Relaxed structures: P63/mcm Sc5Si3(10-11) on P-3m1 PtSe2(0001)

2 cells of Sc5Si3(10-11) on 12 of PtSe2(0001), with [11-2-3] along [5-4-10]; the film is strained by +3.5% and −1.2% in the plane and −0.4% along its normal. The learned potential PET-MAD placed the film on the substrate, for up to three pairs of terminations. DFT then relaxed up to 6 Å on each side of the interface, with the rest of the substrate held and the rest of the film rigid, and the same atoms of each slab alone.

The interface (36 Pt, 60 Sc, 72 Se and 36 Si atoms), relaxed in r2SCAN+rVV10:
204
Lattice="-1.8651 9.6915 0 -14.9211 0 0 0 0 40.32" pbc="T T F"
Se -13.051 1.076 6.582
Se -9.32 1.076 6.582
Se -5.59 1.076 6.582
Se -1.86 1.076 6.582
Se -14.916 4.306 6.582
Se -11.185 4.306 6.582
Se -7.455 4.306 6.582
Se -3.725 4.306 6.582
Se -13.051 7.537 6.582
Se -9.32 7.537 6.582
Se -5.59 7.537 6.582
Se -1.86 7.537 6.582
Pt -13.051 3.229 7.887
Pt -9.32 3.229 7.887
Pt -5.59 3.229 7.887
Pt -1.86 3.229 7.887
Pt -14.916 6.46 7.887
Pt -11.186 6.46 7.887
Pt -7.455 6.46 7.887
Pt -3.725 6.46 7.887
Pt -16.781 9.691 7.887
Pt -13.051 9.691 7.887
Pt -9.32 9.691 7.887
Pt -5.59 9.691 7.887
Se -14.918 2.152 9.174
Se -11.188 2.152 9.174
Se -7.458 2.152 9.174
Se -3.728 2.152 9.174
Se -13.053 5.383 9.174
Se -9.323 5.383 9.174
Se -5.593 5.383 9.174
Se -1.863 5.383 9.174
Se -14.918 8.614 9.174
Se -11.188 8.614 9.174
Se -7.458 8.614 9.174
Se -3.728 8.614 9.174
Se -13.056 1.077 11.873
Se -9.326 1.077 11.873
Se -5.595 1.077 11.873
Se -1.865 1.077 11.873
Se -14.921 4.307 11.873
Se -11.191 4.307 11.873
Se -7.461 4.307 11.873
Se -3.73 4.307 11.873
Se -13.056 7.538 11.873
Se -9.326 7.538 11.873
Se -5.595 7.538 11.873
Se -1.865 7.538 11.873
Pt -11.191 0 13.176
Pt -7.461 0 13.176
Pt -3.73 0 13.176
Pt 0 0 13.176
Pt -13.056 3.231 13.176
Pt -9.326 3.231 13.176
Pt -5.595 3.231 13.176
Pt -1.865 3.231 13.176
Pt -14.921 6.461 13.176
Pt -11.191 6.461 13.176
Pt -7.461 6.461 13.176
Pt -3.73 6.461 13.176
Se -14.921 2.154 14.479
Se -11.191 2.154 14.479
Se -7.461 2.154 14.479
Se -3.73 2.154 14.479
Se -13.056 5.384 14.479
Se -9.326 5.384 14.479
Se -5.595 5.384 14.479
Se -1.865 5.384 14.479
Se -14.921 8.615 14.479
Se -11.191 8.615 14.479
Se -7.461 8.615 14.479
Se -3.73 8.615 14.479
Se -9.365 7.473 16.666
Se -5.654 1.19 16.835
Se -7.462 4.327 16.8
Se -11.325 4.363 16.834
Se -9.203 1.243 16.886
Se -5.478 7.581 16.918
Se -3.548 4.102 16.976
Se -13.036 7.741 16.98
Se -14.922 4.492 17.176
Se -13.178 0.899 17.265
Se -1.706 1.005 17.274
Se -1.877 7.544 17.451
Pt -7.517 6.477 18.012
Pt -5.666 3.265 18.102
Pt -9.33 3.376 18.059
Pt -11.152 6.567 18.099
Pt -7.427 0.185 18.153
Pt -13.027 3.24 18.236
Pt -5.564 9.676 18.228
Pt -11.123 0.108 18.265
Pt -3.877 6.412 18.306
Pt -1.783 3.221 18.394
Pt -14.836 6.511 18.55
Pt -1.892 9.646 18.799
Se -7.499 8.611 19.268
Se -5.783 5.387 19.432
Se -9.376 5.462 19.405
Se -10.992 2.242 19.589
Se -11.077 8.83 19.586
Se -4.026 2.067 19.697
Se -12.839 5.433 19.674
Se -14.81 2.301 19.844
Se -2.645 5.246 20.095
Se -15.24 8.24 20.433
Se -3.696 9.205 20.741
Se -7.584 3.039 20.805
Sc -7.035 0.489 20.985
Sc -15.213 5.452 21.046
Sc -12.859 3.196 21.404
Sc -6.097 8.163 21.438
Si -4.582 1.368 22.02
Sc -9.625 2.232 22.094
Sc -3.216 3.712 22.102
Si -12.771 6.208 22.112
Sc -2.93 7.148 22.074
Sc -11.514 8.59 22.203
Si -5.322 5.8 22.442
Si -11.955 0.86 22.476
Si -15.504 3.137 22.71
Si -8.894 7.803 22.65
Sc -2.114 0.662 23.11
Sc -14.83 7.974 23.126
Sc -6.483 3.16 23.159
Sc -10.421 5.507 23.204
Si -8.035 0.751 23.747
Si -1.404 5.575 23.704
Si -11.514 2.861 24.02
Sc -13.663 4.584 24.037
Sc -7.21 9.441 23.999
Si -4.948 7.758 24.086
Sc -13.979 1.4 24.297
Sc -7.392 6.275 24.281
Si -4.139 2.306 24.553
Si -12.498 7.126 24.563
Sc -10.695 0.228 24.717
Sc -4.123 5.091 24.7
Sc -1.639 3.287 25.395
Sc -9.112 3.394 25.361
Sc -10.002 8.139 25.367
Sc -2.561 8.254 25.376
Sc -6.491 1.488 26.043
Si -6.594 4.328 26.023
Sc -14.877 6.337 26.049
Si -14.982 9.171 26.033
Sc -3.316 0.55 26.491
Si -14.095 3.614 26.547
Sc -11.728 5.4 26.53
Si -7.553 8.464 26.536
Sc -11.822 1.948 26.825
Sc -5.294 6.794 26.825
Si -9.188 0.985 26.932
Si -2.66 5.831 26.932
Sc -15.112 1.259 27.529
Sc -8.584 6.105 27.529
Sc -4.277 3.655 27.601
Sc -12.67 8.501 27.601
Si -10.199 3.929 28.201
Si -3.671 8.775 28.201
Sc -7.563 2.965 28.302
Sc -15.956 7.811 28.302
Si -5.317 1.321 28.659
Sc -1.171 4.409 28.67
Si -13.71 6.166 28.659
Sc -9.564 9.255 28.67
Sc -12.9 3.459 29.015
Sc -6.372 8.304 29.015
Si -12.825 0.609 29.137
Si -6.297 5.455 29.137
Sc -10.3 1.516 29.762
Sc -2.844 1.61 29.777
Sc -3.772 6.362 29.762
Sc -11.237 6.456 29.777
Si -15.259 2.532 30.413
Si -8.731 7.378 30.413
Sc -8.669 4.555 30.466
Sc -2.141 9.4 30.466
Si -7.844 1.821 30.874
Sc -5.467 3.567 30.895
Si -1.316 6.667 30.874
Sc -13.86 8.413 30.895
Sc -5.626 0.176 31.156
Sc -14.019 5.022 31.156
Si -11.355 4.024 31.331
Si -4.827 8.869 31.331
Sc -2.285 4.284 31.895
Sc -10.679 9.129 31.895
Sc -12.971 1.847 31.99
Sc -6.443 6.692 31.99
Si -3.941 2.049 32.551
Si -12.334 6.895 32.551
Sc -1.254 1.333 32.853
Sc -9.706 2.649 32.869
Sc -9.647 6.178 32.853
Sc -3.178 7.495 32.869
Si -7.58 4.347 32.998
Si -15.973 9.193 32.998
Sc -6.587 1.825 33.399
Sc -14.98 6.671 33.399
Si -14.947 3.839 33.495
Si -8.419 8.685 33.495
Sc -12.441 4.512 33.868
Sc -5.913 9.358 33.868

The strained slab of P63/mcm Sc5Si3(10-11) alone (60 Sc and 36 Si atoms), relaxed in r2SCAN+rVV10:
96
Lattice="-1.8651 9.6915 0 -14.9211 0 0 0 0 25.6" pbc="T T F"
Sc -6.902 0.393 6.445
Sc -15.295 5.239 6.445
Si -4.41 1.099 6.859
Sc -12.815 3.108 6.899
Si -12.803 5.945 6.859
Sc -6.287 7.954 6.899
Si -11.774 0.628 7.375
Si -5.246 5.474 7.375
Sc -9.631 2.321 7.483
Sc -3.189 3.613 7.503
Sc -3.103 7.167 7.483
Sc -11.582 8.459 7.503
Si -15.408 2.921 7.784
Si -8.88 7.767 7.784
Sc -6.369 3.112 8.365
Sc -14.762 7.958 8.366
Sc -2.15 0.676 8.489
Sc -10.543 5.522 8.489
Si -7.979 0.904 9.01
Si -1.451 5.75 9.01
Sc -13.705 4.748 9.218
Sc -7.177 9.593 9.218
Si -11.519 3.079 9.429
Si -4.991 7.925 9.429
Sc -13.895 1.367 9.459
Sc -7.367 6.213 9.459
Sc -10.662 0.38 9.883
Si -4.102 2.42 9.92
Sc -4.134 5.225 9.883
Si -12.495 7.266 9.92
Sc -9.052 3.437 10.569
Sc -1.591 3.354 10.578
Sc -9.984 8.2 10.579
Sc -2.524 8.283 10.569
Si -6.521 4.359 11.23
Si -14.914 9.204 11.23
Sc -6.458 1.495 11.328
Sc -14.851 6.341 11.329
Sc -3.263 0.571 11.709
Si -14.046 3.643 11.734
Sc -11.656 5.417 11.709
Si -7.518 8.489 11.734
Sc -11.789 1.991 12.055
Sc -5.261 6.837 12.055
Si -9.155 1.028 12.161
Si -2.627 5.874 12.161
Sc -15.078 1.303 12.758
Sc -4.243 3.698 12.83
Sc -8.55 6.149 12.758
Sc -12.636 8.544 12.83
Si -10.165 3.973 13.43
Si -3.638 8.819 13.43
Sc -7.53 3.009 13.532
Sc -15.923 7.854 13.532
Si -5.283 1.364 13.888
Sc -1.138 4.452 13.9
Si -13.676 6.21 13.888
Sc -9.531 9.298 13.9
Sc -12.867 3.502 14.244
Sc -6.339 8.348 14.244
Si -12.791 0.652 14.366
Si -6.263 5.498 14.366
Sc -10.266 1.559 14.992
Sc -2.811 1.653 15.007
Sc -3.738 6.405 14.992
Sc -11.204 6.499 15.007
Si -15.225 2.575 15.642
Si -8.697 7.421 15.642
Sc -8.636 4.598 15.695
Sc -2.108 9.444 15.695
Si -7.811 1.864 16.103
Sc -5.434 3.611 16.124
Si -16.204 6.71 16.103
Sc -13.827 8.456 16.124
Sc -5.593 0.22 16.385
Sc -13.986 5.065 16.385
Si -11.321 4.067 16.56
Si -4.793 8.913 16.56
Sc -2.252 4.327 17.124
Sc -10.645 9.173 17.124
Sc -12.937 1.89 17.219
Sc -6.409 6.736 17.219
Si -3.908 2.092 17.781
Si -12.301 6.938 17.781
Sc -1.221 1.376 18.082
Sc -9.673 2.693 18.099
Sc -9.614 6.222 18.082
Sc -3.144 7.539 18.099
Si -7.546 4.39 18.227
Si -15.939 9.236 18.227
Sc -6.554 1.868 18.628
Sc -14.947 6.714 18.628
Si -14.913 3.883 18.724
Si -8.385 8.729 18.724
Sc -12.408 4.555 19.097
Sc -5.88 9.401 19.097

The interface (36 Pt, 60 Sc, 72 Se and 36 Si atoms), relaxed in r2SCAN+rVV10:
204
Lattice="-1.8651 9.6915 0 -14.9211 0 0 0 0 40.96" pbc="T T F"
Se -13.051 1.076 6.765
Se -9.32 1.076 6.765
Se -5.59 1.076 6.765
Se -1.86 1.076 6.765
Se -14.916 4.306 6.765
Se -11.185 4.306 6.765
Se -7.455 4.306 6.765
Se -3.725 4.306 6.765
Se -13.051 7.537 6.765
Se -9.32 7.537 6.765
Se -5.59 7.537 6.765
Se -1.86 7.537 6.765
Pt -13.051 3.229 8.07
Pt -9.32 3.229 8.07
Pt -5.59 3.229 8.07
Pt -1.86 3.229 8.07
Pt -14.916 6.46 8.07
Pt -11.186 6.46 8.07
Pt -7.455 6.46 8.07
Pt -3.725 6.46 8.07
Pt -16.781 9.691 8.07
Pt -13.051 9.691 8.07
Pt -9.32 9.691 8.07
Pt -5.59 9.691 8.07
Se -14.918 2.152 9.356
Se -11.188 2.152 9.356
Se -7.458 2.152 9.356
Se -3.728 2.152 9.356
Se -13.053 5.383 9.356
Se -9.323 5.383 9.356
Se -5.593 5.383 9.356
Se -1.863 5.383 9.356
Se -14.918 8.614 9.356
Se -11.188 8.614 9.356
Se -7.458 8.614 9.356
Se -3.728 8.614 9.356
Se -13.056 1.077 12.056
Se -9.326 1.077 12.056
Se -5.595 1.077 12.056
Se -1.865 1.077 12.056
Se -14.921 4.307 12.056
Se -11.191 4.307 12.056
Se -7.461 4.307 12.056
Se -3.73 4.307 12.056
Se -13.056 7.538 12.056
Se -9.326 7.538 12.056
Se -5.595 7.538 12.056
Se -1.865 7.538 12.056
Pt -11.191 0 13.359
Pt -7.461 0 13.359
Pt -3.73 0 13.359
Pt 0 0 13.359
Pt -13.056 3.231 13.359
Pt -9.326 3.231 13.359
Pt -5.595 3.231 13.359
Pt -1.865 3.231 13.359
Pt -14.921 6.461 13.359
Pt -11.191 6.461 13.359
Pt -7.461 6.461 13.359
Pt -3.73 6.461 13.359
Se -14.921 2.154 14.662
Se -11.191 2.154 14.662
Se -7.461 2.154 14.662
Se -3.73 2.154 14.662
Se -13.056 5.384 14.662
Se -9.326 5.384 14.662
Se -5.595 5.384 14.662
Se -1.865 5.384 14.662
Se -14.921 8.615 14.662
Se -11.191 8.615 14.662
Se -7.461 8.615 14.662
Se -3.73 8.615 14.662
Se -9.256 1.148 17.018
Se -13.152 0.775 17.114
Se -5.722 0.976 17.12
Se -3.694 4.008 17.142
Se -7.449 4.276 17.084
Se -11.248 4.373 17.122
Se -14.946 4.289 17.243
Se -9.448 7.522 17.195
Se -5.485 7.57 17.27
Se -1.839 0.91 17.4
Se -1.913 7.385 17.364
Se -13.143 7.554 17.391
Pt -13.062 3.142 18.215
Pt -7.505 6.433 18.347
Pt -5.618 3.076 18.419
Pt -9.296 3.253 18.361
Pt -11.331 0 18.524
Pt -7.575 0.023 18.457
Pt -3.813 6.28 18.5
Pt -1.851 3.104 18.572
Pt -11.232 6.468 18.596
Pt -16.689 9.463 18.602
Pt -5.607 9.649 18.55
Pt -14.973 6.493 18.664
Se -11.201 2.26 19.526
Se -5.758 5.214 19.665
Se -14.741 2.072 19.781
Se -7.529 8.54 19.774
Se -7.465 2.144 19.872
Se -9.326 5.292 19.92
Se -1.92 5.256 19.864
Se -11.299 8.769 19.933
Se -3.771 2.083 20.01
Se -13.06 5.857 20.217
Se -3.078 8.587 20.684
Sc -11.495 4.245 21.418
Se -14.737 8.38 21.355
Sc -4.292 6.294 21.502
Sc -5.403 9.425 21.49
Sc -11.433 0.857 21.706
Si -7.073 7.249 21.691
Si -13.769 2.729 21.826
Si -2.287 4.658 22.164
Si -10.823 9.588 22.166
Sc -8.405 5.098 22.526
Sc -12.418 7.398 22.497
Sc -14.81 0.298 22.565
Sc -3.986 2.693 22.662
Sc -7.258 1.889 22.808
Sc -15.678 6.69 23.147
Si -9.906 2.884 23.205
Si -3.482 7.965 23.598
Sc -9.08 8.234 23.609
Si -13.359 5.076 23.687
Si -5.022 0.386 23.781
Sc -0.737 3.402 23.794
Si -5.964 4.312 23.83
Sc -6.064 7.215 24.004
Sc -12.546 2.332 24.067
Si -14.337 9.223 24.101
Sc -9.968 0.437 24.729
Sc -3.438 5.348 24.702
Sc -10.896 5.377 24.726
Sc -2.534 0.626 24.818
Si -14.899 1.475 25.448
Sc -8.252 3.401 25.39
Si -8.375 6.289 25.364
Sc -1.617 8.338 25.501
Si -7.403 0.72 25.694
Sc -5.124 2.514 25.8
Si -15.861 5.595 25.826
Sc -13.503 7.319 25.812
Si -4.361 7.794 26.141
Sc -13.571 3.958 26.236
Sc -7.044 8.764 26.241
Si -10.945 2.97 26.288
Sc -1.978 3.268 26.897
Sc -10.371 8.114 26.897
Sc -12.592 0.818 26.968
Sc -6.064 5.664 26.968
Si -3.593 1.092 27.569
Si -11.986 5.938 27.569
Sc -0.957 0.128 27.67
Sc -9.35 4.974 27.67
Sc -9.486 1.572 28.038
Si -7.104 3.33 28.027
Sc -2.958 6.418 28.038
Si -15.497 8.175 28.027
Sc -6.295 0.637 28.404
Sc -14.688 5.483 28.404
Si -14.615 2.624 28.494
Si -8.087 7.47 28.494
Sc -12.093 3.525 29.123
Sc -4.629 3.623 29.119
Sc -5.565 8.37 29.123
Sc -13.022 8.469 29.119
Sc -2.062 1.705 29.816
Si -2.125 4.552 29.782
Sc -10.456 6.551 29.816
Si -10.518 9.398 29.782
Sc -13.787 0.699 30.215
Si -9.616 3.829 30.248
Sc -7.259 5.545 30.215
Si -3.088 8.675 30.248
Sc -7.384 2.198 30.593
Sc -15.777 7.044 30.593
Si -4.74 1.215 30.709
Si -13.133 6.061 30.709
Sc -10.634 1.494 31.273
Sc -14.754 3.858 31.265
Sc -4.106 6.34 31.273
Sc -8.226 8.704 31.265
Sc -3.067 3.196 32.119
Sc -11.46 8.042 32.119
Si -5.784 4.192 32.169
Si -14.177 9.037 32.169
Si -0.827 1.497 32.313
Sc -11.537 4.603 32.287
Si -9.22 6.342 32.313
Sc -5.009 9.449 32.287
Si -8.316 0.82 32.826
Si -1.788 5.665 32.826
Sc -8.576 3.658 32.946
Sc -2.048 8.504 32.946
Sc -13.242 1.841 33.247
Sc -6.714 6.687 33.247
Sc -5.787 1.609 33.314
Sc -14.18 6.455 33.314
Si -10.926 2.779 34.05
Si -4.398 7.624 34.05
Sc -10.586 0.239 34.221
Sc -4.059 5.084 34.221

The strained slab of P63/mcm Sc5Si3(10-11) alone (60 Sc and 36 Si atoms), relaxed in r2SCAN+rVV10:
96
Lattice="-1.8651 9.6915 0 -14.9211 0 0 0 0 25.92" pbc="T T F"
Si -13.558 2.29 6.618
Si -7.03 7.136 6.617
Sc -11.287 0.885 6.842
Sc -11.753 4.25 6.848
Sc -4.759 5.731 6.842
Sc -5.225 9.096 6.848
Si -2.373 4.679 7.14
Si -10.766 9.525 7.14
Sc -14.832 0.273 7.759
Sc -8.304 5.118 7.759
Sc -3.79 2.636 7.993
Sc -12.183 7.482 7.993
Sc -7.27 1.748 8.184
Sc -15.663 6.594 8.183
Si -9.891 2.905 8.26
Si -3.363 7.75 8.26
Sc -15.533 3.342 8.565
Sc -9.005 8.188 8.564
Si -4.954 0.311 8.834
Si -13.347 5.157 8.834
Si -5.906 4.205 8.961
Si -14.299 9.05 8.961
Sc -12.531 2.285 9.139
Sc -6.003 7.13 9.139
Sc -9.91 0.399 9.816
Sc -3.382 5.245 9.816
Sc -2.464 0.485 9.871
Sc -10.857 5.331 9.871
Si -14.894 1.426 10.461
Sc -8.247 3.37 10.519
Si -8.366 6.271 10.461
Sc -1.719 8.216 10.519
Si -7.435 0.697 10.882
Sc -5.112 2.433 10.941
Si -15.828 5.542 10.882
Sc -13.505 7.279 10.941
Sc -13.613 3.874 11.316
Sc -7.085 8.72 11.316
Si -10.966 2.922 11.401
Si -4.438 7.768 11.401
Sc -1.978 3.199 11.983
Sc -10.371 8.045 11.983
Sc -12.592 0.749 12.054
Sc -6.064 5.594 12.054
Si -3.593 1.023 12.655
Si -11.986 5.869 12.655
Sc -0.957 0.059 12.756
Sc -9.35 4.905 12.756
Sc -9.487 1.503 13.124
Si -7.104 3.26 13.113
Sc -2.959 6.348 13.124
Si -15.497 8.106 13.113
Sc -6.295 0.568 13.49
Sc -14.688 5.413 13.49
Si -14.616 2.555 13.58
Si -8.087 7.401 13.58
Sc -12.093 3.455 14.209
Sc -4.629 3.553 14.205
Sc -5.565 8.301 14.209
Sc -13.022 8.399 14.205
Sc -2.063 1.636 14.902
Si -2.125 4.482 14.868
Sc -10.456 6.481 14.902
Si -10.518 9.328 14.868
Sc -13.787 0.63 15.301
Si -9.616 3.76 15.334
Sc -7.259 5.475 15.301
Si -3.088 8.605 15.334
Sc -7.385 2.128 15.679
Sc -15.778 6.974 15.679
Si -4.741 1.145 15.795
Si -13.134 5.991 15.795
Sc -10.634 1.424 16.358
Sc -14.755 3.789 16.35
Sc -4.106 6.27 16.358
Sc -8.227 8.634 16.35
Sc -3.067 3.127 17.205
Sc -11.46 7.973 17.205
Si -5.785 4.122 17.255
Si -14.178 8.968 17.255
Si -0.827 1.427 17.399
Sc -11.538 4.534 17.373
Si -9.22 6.273 17.399
Sc -5.01 9.379 17.373
Si -8.316 0.75 17.912
Si -1.788 5.596 17.912
Sc -8.576 3.588 18.031
Sc -2.048 8.434 18.031
Sc -13.243 1.772 18.333
Sc -6.715 6.618 18.333
Sc -5.787 1.54 18.4
Sc -14.181 6.386 18.4
Si -10.927 2.709 19.135
Si -4.399 7.555 19.135
Sc -10.587 0.169 19.307
Sc -4.059 5.015 19.307
